Relaxed structures: BiTeI on BiClTe

In the stack, the two sheets are strained by up to about 3% to share a cell.

The stack (Bi14Cl7I7Te14), relaxed in r2SCAN+rVV10:
42
Lattice="11.3823 0 0 5.6911 9.8574 0 0 0 24.8992" pbc="T T F"
Cl 4.875 0.939 7.024
Cl 12.196 2.348 7.025
Cl 8.133 3.753 7.024
Cl 4.066 5.167 7.024
Cl 11.382 6.571 7.022
Cl 7.318 7.979 7.025
Cl 14.632 9.387 7.025
Bi 11.381 0.001 8.617
Bi 7.316 1.408 8.624
Bi 3.253 2.819 8.623
Bi 10.569 4.225 8.624
Bi 6.505 5.63 8.621
Bi 13.82 7.04 8.623
Bi 9.759 8.449 8.622
Te 2.435 0.479 10.353
Te 9.747 1.872 10.364
Te 5.693 3.286 10.377
Te 13.006 4.693 10.376
Te 8.949 6.107 10.369
Te 4.885 7.503 10.353
Te 12.196 8.918 10.375
I 6.816 1.112 14.072
I 10.89 2.523 14.086
I 3.563 3.924 14.073
I 7.618 5.329 14.081
I 11.691 6.74 14.07
I 15.75 8.16 14.1
I 8.445 9.546 14.1
Bi 0.308 0.17 16.195
Bi 4.376 1.578 16.191
Bi 8.438 2.987 16.19
Bi 12.503 4.394 16.187
Bi 5.188 5.801 16.191
Bi 9.254 7.214 16.189
Bi 13.321 8.619 16.189
Te 9.252 0.639 17.925
Te 1.938 2.049 17.925
Te 6.002 3.456 17.924
Te 10.067 4.862 17.926
Te 14.131 6.274 17.926
Te 6.814 7.68 17.924
Te 10.877 9.089 17.925
